Relaxed structures from a DFT study of these cases:
- the reaction Ga(HCOO)* + 2 F* → Ga vacancy + GaF2(HCOO)(g) at a top Ga atom (originally bonded to 3 F and 2 O) on fluorinated β-Ga2O3(010), with 11.6 F per nm²
- the reaction Ga* + 3 F* → Ga vacancy + GaF3(g) at a top Ga atom (originally bonded to 3 F and 2 O) on fluorinated β-Ga2O3(010), with 11.6 F per nm²
- the reaction Ga* + F* + HCOOH(g) → Ga(HCOO)* + HF(g) at a top Ga atom (originally bonded to 3 F and 2 O) on fluorinated β-Ga2O3(010), with 11.6 F per nm²
- the reaction Ga* + 3 F* + HCOOH(g) → Ga vacancy + GaF2(HCOO)(g) + HF(g) at a top Ga atom (originally bonded to 3 F and 2 O) on fluorinated β-Ga2O3(010), with 11.6 F per nm²
- a top Ga atom (originally bonded to 3 F and 2 O) carrying 1 HCOO (the surface has 1 F fewer) on fluorinated β-Ga2O3(010), with 11.6 F per nm²
- the vacancy left by removing a top Ga atom (originally bonded to 3 F and 2 O) and 3 F on fluorinated β-Ga2O3(010), with 11.6 F per nm²

They can include metastable forms and reference structures, such as a clean host or a free molecule. Learned potentials proposed many of the starting structures, and made any amorphous part.

A slab (1 C, 31 F, 48 Ga, 1 H and 58 O atoms), relaxed in r2SCAN+rVV10 with the first 48 atoms held:
139
Lattice="11.595 0 0 -2.9132 11.8541 0 0 0 30" pbc="T T F"
F 0.421 1.846 6.002
F 6.207 1.847 6.006
F 2.45 10.017 6.001
F 8.243 10.016 6
F 1.438 5.93 6.186
F 7.235 5.929 6.186
F 4.337 5.929 6.371
F 10.134 5.93 6.371
Ga 0.072 5.023 7.224
Ga 5.868 5.022 7.224
Ga 2.802 6.839 7.224
Ga 8.6 6.838 7.224
F 1.545 0.019 7.572
F 7.342 0.02 7.572
Ga 1.18 1.976 7.566
Ga 6.975 1.976 7.567
O 1.456 3.825 7.609
F 4.438 3.794 7.647
O 7.253 3.825 7.608
F 10.237 3.793 7.646
O 1.418 8.035 7.608
O 7.216 8.034 7.609
F -1.565 8.067 7.646
F 4.232 8.066 7.645
Ga 1.692 9.885 7.566
Ga 7.489 9.884 7.566
F 1.327 11.842 7.574
F 7.126 11.844 7.573
O 0.003 5.939 8.832
O 2.871 5.923 8.832
O 5.801 5.938 8.832
O 8.669 5.922 8.832
O 2.711 2.022 8.922
O 8.508 2.022 8.923
Ga 2.882 4.02 8.894
Ga 8.68 4.019 8.893
Ga -0.009 7.841 8.893
Ga 5.79 7.84 8.894
O 0.161 9.838 8.921
O 5.959 9.839 8.92
Ga 4.268 1.071 9.055
Ga 10.066 1.071 9.054
O 0.104 1.823 9.086
O 5.9 1.823 9.087
O 2.77 10.037 9.085
O 8.567 10.038 9.085
Ga -1.396 10.79 9.053
Ga 4.402 10.79 9.053
Ga -0.034 4.849 10.318
Ga 5.767 4.846 10.316
Ga 2.906 7.012 10.324
Ga 8.711 7.014 10.321
O 4.16 3.972 10.369
O 9.957 3.971 10.372
O -1.282 7.9 10.375
O 4.511 7.892 10.376
O 1.539 3.849 10.465
O 7.336 3.846 10.468
O 1.341 8.023 10.474
O 7.132 8.007 10.468
O 4.265 0.075 10.611
O 10.065 0.054 10.585
Ga 1.349 1.853 10.556
Ga 7.134 1.852 10.562
Ga 1.534 10.018 10.571
Ga 7.33 9.997 10.56
O -1.394 11.795 10.587
O 4.413 11.795 10.586
O 0.069 5.887 11.848
Ga 2.985 4.073 11.876
Ga 8.784 4.074 11.888
O 5.864 5.868 11.858
O 2.816 5.99 11.869
O 8.61 5.991 11.86
Ga -0.102 7.801 11.894
Ga 5.684 7.778 11.89
O 2.793 2.083 11.984
O 8.594 2.082 11.974
O 0.09 9.784 11.997
O 5.882 9.763 11.987
Ga 10.16 1.077 12.124
O 0.167 1.965 12.066
O 5.97 1.952 12.078
O 2.692 9.933 12.101
O 8.501 9.878 12.077
Ga -1.493 10.767 12.123
Ga 4.316 10.778 12.13
Ga 4.364 1.07 12.191
O 4.233 4.105 13.362
O 10.031 4.121 13.36
Ga 5.873 4.846 13.38
Ga 0.057 4.886 13.38
Ga 2.817 6.996 13.407
Ga 8.622 6.991 13.399
O -1.339 7.734 13.374
O 4.457 7.725 13.381
Ga 1.431 1.903 13.539
O 1.611 3.934 13.494
O 7.437 3.915 13.509
O 7.061 7.936 13.542
O 1.27 7.95 13.543
O 1.449 0.003 13.605
O 7.293 0.003 13.615
Ga 7.253 1.903 13.553
Ga 7.228 9.941 13.561
Ga 1.441 9.992 13.605
O 7.222 11.842 13.612
O 4.333 0.049 13.74
O 2.808 2.125 14.834
O 8.684 2.107 14.834
F -0.117 2.154 14.79
F 5.739 2.176 14.758
Ga 3.106 3.942 14.822
O 0.001 9.748 14.847
F 3.001 9.691 14.798
F 8.784 9.714 14.811
Ga 8.958 3.95 14.875
F 0.116 5.934 14.883
F 2.82 5.882 14.897
F 5.884 5.901 14.881
F 8.589 5.911 14.883
Ga -0.254 7.904 14.885
Ga 5.548 7.89 14.885
O 5.808 9.738 14.854
Ga 10.066 0.907 15.219
Ga 4.437 10.947 15.231
Ga -1.385 10.952 15.217
Ga 4.261 1.008 15.392
F 11.582 0.016 16.07
F 3.007 11.818 16.094
F -0.109 11.843 16.283
F 5.834 11.851 16.267
F 9.67 4.091 16.465
F -0.97 7.741 16.468
F 4.853 7.703 16.477
O 3.825 4.101 16.555
O 4.449 1.974 17.072
C 4.248 3.179 17.323
H 4.467 3.51 18.345

A slab (1 C, 31 F, 48 Ga, 1 H and 58 O atoms), relaxed in r2SCAN+rVV10 with the first 48 atoms held:
139
Lattice="11.595 0 0 -2.9132 11.8541 0 0 0 30" pbc="T T F"
F 0.421 1.846 6.002
F 6.207 1.847 6.006
F 2.45 10.017 6.001
F 8.243 10.016 6
F 1.438 5.93 6.186
F 7.235 5.929 6.186
F 4.337 5.929 6.371
F 10.134 5.93 6.371
Ga 0.072 5.023 7.224
Ga 5.868 5.022 7.224
Ga 2.802 6.839 7.224
Ga 8.6 6.838 7.224
F 1.545 0.019 7.572
F 7.342 0.02 7.572
Ga 1.18 1.976 7.566
Ga 6.975 1.976 7.567
O 1.456 3.825 7.609
F 4.438 3.794 7.647
O 7.253 3.825 7.608
F 10.237 3.793 7.646
O 1.418 8.035 7.608
O 7.216 8.034 7.609
F -1.565 8.067 7.646
F 4.232 8.066 7.645
Ga 1.692 9.885 7.566
Ga 7.489 9.884 7.566
F 1.327 11.842 7.574
F 7.126 11.844 7.573
O 0.003 5.939 8.832
O 2.871 5.923 8.832
O 5.801 5.938 8.832
O 8.669 5.922 8.832
O 2.711 2.022 8.922
O 8.508 2.022 8.923
Ga 2.882 4.02 8.894
Ga 8.68 4.019 8.893
Ga -0.009 7.841 8.893
Ga 5.79 7.84 8.894
O 0.161 9.838 8.921
O 5.959 9.839 8.92
Ga 4.268 1.071 9.055
Ga 10.066 1.071 9.054
O 0.104 1.823 9.086
O 5.9 1.823 9.087
O 2.77 10.037 9.085
O 8.567 10.038 9.085
Ga -1.396 10.79 9.053
Ga 4.402 10.79 9.053
Ga -0.038 4.848 10.32
Ga 5.762 4.846 10.32
Ga 2.91 7.015 10.32
Ga 8.71 7.012 10.32
O 4.156 3.968 10.375
O 9.955 3.963 10.372
O -1.283 7.898 10.372
O 4.515 7.894 10.375
O 7.328 3.836 10.475
O 1.54 3.853 10.464
O 1.344 8.025 10.475
O 7.132 8.008 10.464
O 4.262 0.074 10.605
O 10.064 0.053 10.578
Ga 7.134 1.844 10.571
Ga 1.346 1.863 10.553
Ga 1.538 10.017 10.571
Ga 7.326 9.997 10.554
O -1.393 11.808 10.577
O 4.409 11.786 10.604
O 0.065 5.888 11.848
O 8.607 5.973 11.848
Ga 2.98 4.084 11.89
Ga 8.779 4.059 11.89
O 5.854 5.861 11.865
O 2.818 6 11.865
Ga -0.106 7.802 11.89
Ga 5.692 7.777 11.89
O 2.788 2.086 11.991
O 8.586 2.071 11.986
O 0.086 9.789 11.985
O 5.884 9.775 11.991
Ga 10.162 1.078 12.111
O 5.983 1.913 12.107
O 0.16 1.983 12.059
O 2.69 9.948 12.107
O 8.513 9.878 12.059
Ga -1.489 10.782 12.111
Ga 4.356 1.073 12.173
Ga 4.317 10.788 12.172
O 4.224 4.092 13.369
O 10.016 4.127 13.366
Ga 5.858 4.837 13.39
Ga 0.048 4.886 13.383
Ga 2.814 7.023 13.39
Ga 8.624 6.974 13.384
O -1.344 7.734 13.366
O 4.448 7.768 13.369
Ga 1.426 1.931 13.532
O 1.611 3.949 13.491
O 7.411 3.893 13.534
O 7.062 7.912 13.492
O 1.262 7.968 13.534
Ga 7.247 9.929 13.533
O 1.442 0.021 13.59
Ga 7.248 1.876 13.594
Ga 1.427 9.986 13.596
O 7.231 11.84 13.59
O 4.295 0.043 13.718
O 4.378 11.818 13.716
F 5.724 2.043 14.831
O 8.687 2.105 14.841
F -0.101 2.187 14.787
F 8.774 9.675 14.787
O -0.014 9.756 14.84
F 2.948 9.818 14.832
O 2.77 2.179 14.869
Ga 3.117 4.009 14.872
Ga 8.938 3.953 14.882
F 0.097 5.945 14.878
F 2.785 5.942 14.881
F 5.888 5.919 14.88
F 8.576 5.915 14.879
Ga -0.265 7.908 14.882
Ga 5.556 7.852 14.872
O 5.901 9.682 14.868
Ga 10.112 0.934 15.186
Ga -1.438 10.928 15.186
Ga 4.098 1.008 15.307
Ga 4.577 10.856 15.307
F 11.592 0.004 16.035
F 2.648 0.021 16.26
F 6.028 11.839 16.26
F 3.943 4.092 16.41
F 4.734 7.768 16.412
F 9.667 4.099 16.461
F -0.992 7.761 16.461
O 4.935 0.745 16.965
O 3.737 11.126 16.961
C 5.795 0.01 17.504
H 5.8 0.014 18.599

A slab (1 C, 31 F, 48 Ga, 1 H and 58 O atoms), relaxed in r2SCAN+rVV10 with the first 48 atoms held:
139
Lattice="11.595 0 0 -2.9132 11.8541 0 0 0 30" pbc="T T F"
F 0.421 1.846 6.002
F 6.207 1.847 6.006
F 2.45 10.017 6.001
F 8.243 10.016 6
F 1.438 5.93 6.186
F 7.235 5.929 6.186
F 4.337 5.929 6.371
F 10.134 5.93 6.371
Ga 0.072 5.023 7.224
Ga 5.868 5.022 7.224
Ga 2.802 6.839 7.224
Ga 8.6 6.838 7.224
F 1.545 0.019 7.572
F 7.342 0.02 7.572
Ga 1.18 1.976 7.566
Ga 6.975 1.976 7.567
O 1.456 3.825 7.609
F 4.438 3.794 7.647
O 7.253 3.825 7.608
F 10.237 3.793 7.646
O 1.418 8.035 7.608
O 7.216 8.034 7.609
F -1.565 8.067 7.646
F 4.232 8.066 7.645
Ga 1.692 9.885 7.566
Ga 7.489 9.884 7.566
F 1.327 11.842 7.574
F 7.126 11.844 7.573
O 0.003 5.939 8.832
O 2.871 5.923 8.832
O 5.801 5.938 8.832
O 8.669 5.922 8.832
O 2.711 2.022 8.922
O 8.508 2.022 8.923
Ga 2.882 4.02 8.894
Ga 8.68 4.019 8.893
Ga -0.009 7.841 8.893
Ga 5.79 7.84 8.894
O 0.161 9.838 8.921
O 5.959 9.839 8.92
Ga 4.268 1.071 9.055
Ga 10.066 1.071 9.054
O 0.104 1.823 9.086
O 5.9 1.823 9.087
O 2.77 10.037 9.085
O 8.567 10.038 9.085
Ga -1.396 10.79 9.053
Ga 4.402 10.79 9.053
Ga 5.762 4.843 10.318
Ga -0.044 4.85 10.321
Ga 2.909 7.018 10.318
Ga 8.709 7.011 10.32
O 4.153 3.969 10.377
O 9.952 3.958 10.373
O -1.284 7.897 10.372
O 4.518 7.892 10.375
O 7.328 3.832 10.474
O 1.535 3.856 10.465
O 1.341 8.025 10.472
O 7.134 8.009 10.466
O 4.256 0.069 10.594
O 10.064 0.053 10.58
Ga 7.14 1.838 10.571
Ga 1.343 1.864 10.554
Ga 1.54 10.014 10.567
Ga 7.326 9.999 10.557
O -1.393 11.808 10.581
O 4.41 11.78 10.611
O 8.614 5.968 11.846
Ga 2.97 4.094 11.887
Ga 8.773 4.05 11.892
O 0.059 5.889 11.85
O 5.856 5.857 11.863
O 2.81 6.009 11.866
Ga -0.108 7.802 11.889
Ga 5.695 7.775 11.89
O 2.78 2.095 11.989
O 8.582 2.062 11.992
O 0.085 9.789 11.985
O 5.888 9.775 11.999
Ga 4.35 1.085 12.142
Ga 10.156 1.072 12.119
O 5.985 1.906 12.102
O 0.155 1.976 12.061
O 2.697 9.939 12.095
O 8.516 9.887 12.062
Ga -1.485 10.79 12.12
Ga 4.319 10.79 12.191
O 4.203 4.115 13.366
O 10.014 4.119 13.366
Ga 5.853 4.824 13.384
Ga 0.039 4.893 13.388
Ga 2.819 7.034 13.392
Ga 8.633 6.964 13.383
O -1.343 7.743 13.37
O 4.461 7.761 13.373
Ga 1.412 1.937 13.535
O 1.597 3.947 13.499
O 7.411 3.888 13.525
O 7.074 7.904 13.488
O 1.258 7.971 13.531
Ga 7.26 9.924 13.538
O 1.444 0.028 13.605
Ga 7.227 1.862 13.609
Ga 1.429 9.988 13.577
O 7.227 11.837 13.604
O 4.275 0.042 13.662
O 4.37 11.8 13.757
O 8.667 2.101 14.85
F -0.12 2.176 14.795
F 5.637 2.156 14.762
F 8.798 9.687 14.792
F 2.952 9.785 14.792
O 2.758 2.178 14.876
Ga 8.933 3.947 14.881
Ga 3.102 4.015 14.871
F 5.904 5.9 14.875
F 8.586 5.911 14.882
F 0.084 5.953 14.881
F 2.768 5.95 14.877
Ga 5.582 7.836 14.87
Ga -0.259 7.922 14.881
O 5.936 9.667 14.881
O 0.001 9.775 14.852
Ga 10.088 0.927 15.2
Ga 4.101 1.002 15.245
Ga -1.418 10.947 15.206
Ga 4.589 10.806 15.353
F 0.005 0.006 16.053
F 2.723 0.035 16.292
F 8.889 0.003 16.29
O 5.44 0.274 16.352
F 3.889 4.108 16.429
F 4.757 7.727 16.405
F 9.674 4.089 16.455
F -0.951 7.784 16.477
O 3.821 10.551 17.109
C 2.787 11.243 17.221
H 2.134 11.089 18.083

A slab (1 C, 31 F, 48 Ga, 1 H and 58 O atoms), relaxed in r2SCAN+rVV10 with the first 48 atoms held:
139
Lattice="11.595 0 0 -2.9132 11.8541 0 0 0 30" pbc="T T F"
F 0.421 1.846 6.002
F 6.207 1.847 6.006
F 2.45 10.017 6.001
F 8.243 10.016 6
F 1.438 5.93 6.186
F 7.235 5.929 6.186
F 4.337 5.929 6.371
F 10.134 5.93 6.371
Ga 0.072 5.023 7.224
Ga 5.868 5.022 7.224
Ga 2.802 6.839 7.224
Ga 8.6 6.838 7.224
F 1.545 0.019 7.572
F 7.342 0.02 7.572
Ga 1.18 1.976 7.566
Ga 6.975 1.976 7.567
O 1.456 3.825 7.609
F 4.438 3.794 7.647
O 7.253 3.825 7.608
F 10.237 3.793 7.646
O 1.418 8.035 7.608
O 7.216 8.034 7.609
F -1.565 8.067 7.646
F 4.232 8.066 7.645
Ga 1.692 9.885 7.566
Ga 7.489 9.884 7.566
F 1.327 11.842 7.574
F 7.126 11.844 7.573
O 0.003 5.939 8.832
O 2.871 5.923 8.832
O 5.801 5.938 8.832
O 8.669 5.922 8.832
O 2.711 2.022 8.922
O 8.508 2.022 8.923
Ga 2.882 4.02 8.894
Ga 8.68 4.019 8.893
Ga -0.009 7.841 8.893
Ga 5.79 7.84 8.894
O 0.161 9.838 8.921
O 5.959 9.839 8.92
Ga 4.268 1.071 9.055
Ga 10.066 1.071 9.054
O 0.104 1.823 9.086
O 5.9 1.823 9.087
O 2.77 10.037 9.085
O 8.567 10.038 9.085
Ga -1.396 10.79 9.053
Ga 4.402 10.79 9.053
Ga 5.759 4.846 10.32
Ga -0.033 4.856 10.329
Ga 2.907 7.005 10.33
Ga 8.71 7.014 10.319
O 4.153 3.965 10.377
O 9.957 3.977 10.375
O -1.28 7.896 10.377
O 4.512 7.884 10.375
O 1.536 3.846 10.476
O 7.336 3.854 10.465
O 1.338 8.015 10.476
O 7.133 8.007 10.465
O 4.266 0.068 10.597
O 10.06 0.054 10.579
Ga 1.343 1.852 10.563
Ga 7.14 1.863 10.557
Ga 1.531 10.009 10.564
Ga 7.329 9.997 10.557
O -1.392 11.791 10.596
O 4.409 11.806 10.578
Ga 2.98 4.066 11.897
Ga 8.783 4.09 11.89
O 0.067 5.879 11.873
O 5.852 5.858 11.866
O 2.806 5.983 11.874
O 8.617 6.003 11.866
Ga -0.106 7.795 11.896
Ga 5.686 7.771 11.89
O 2.784 2.071 11.996
O 8.593 2.095 11.97
O 0.091 9.789 11.996
O 5.877 9.765 11.969
Ga 4.365 1.086 12.146
Ga 10.156 1.08 12.114
O 0.176 1.941 12.079
O 5.969 1.97 12.08
O 2.699 9.92 12.08
O 8.5 9.89 12.08
Ga -1.49 10.775 12.145
Ga 4.313 10.781 12.114
O 4.214 4.078 13.38
O 10.022 4.124 13.367
Ga 5.842 4.846 13.399
Ga 0.062 4.866 13.409
Ga 2.813 6.995 13.41
Ga 8.628 7.014 13.399
O 4.448 7.737 13.367
O -1.339 7.783 13.38
Ga 7.263 1.914 13.536
O 1.609 3.895 13.539
O 7.418 3.925 13.513
O 7.052 7.936 13.513
O 1.266 7.966 13.54
Ga 7.207 9.946 13.536
O 7.287 0.013 13.591
Ga 1.428 1.878 13.577
Ga 1.447 9.983 13.577
O 7.183 11.847 13.592
O 4.359 0.038 13.674
O -1.485 11.823 13.673
O 8.648 2.131 14.836
F -0.123 2.153 14.781
F 5.728 2.212 14.828
F 8.741 9.649 14.828
F 2.998 9.708 14.781
O 5.821 9.73 14.836
O 2.834 2.045 14.876
Ga 3.106 3.916 14.882
Ga 8.935 3.976 14.878
F 2.784 5.898 14.878
F 5.884 5.927 14.881
F 8.586 5.934 14.881
F 0.09 5.963 14.878
Ga -0.231 7.944 14.882
Ga 5.535 7.885 14.878
O 0.04 9.816 14.876
Ga 10.005 0.925 15.201
Ga 4.465 10.935 15.201
Ga 4.366 0.998 15.267
Ga -1.492 10.864 15.267
F 6.013 0.009 16.038
F 8.459 11.852 16.037
F 8.692 0.003 16.257
F 9.682 4.101 16.449
F 4.787 7.761 16.449
F 3.85 4.046 16.456
F -0.974 7.814 16.456
O 3.841 0.623 17.036
O -0.965 11.239 17.036
C 2.895 0.002 17.579
H 2.897 0 18.673

A molecule (1 C, 2 F, 1 Ga, 1 H and 2 O atoms), relaxed in r2SCAN+rVV10:
7
pbc="F F F"
Ga 0.385 0.962 0.068
F 0.505 1.722 1.611
F 0.892 1.779 -1.363
O 0.778 -0.974 0.083
C -0.464 -1.161 -0.082
O -1.229 -0.155 -0.163
H -0.868 -2.173 -0.153
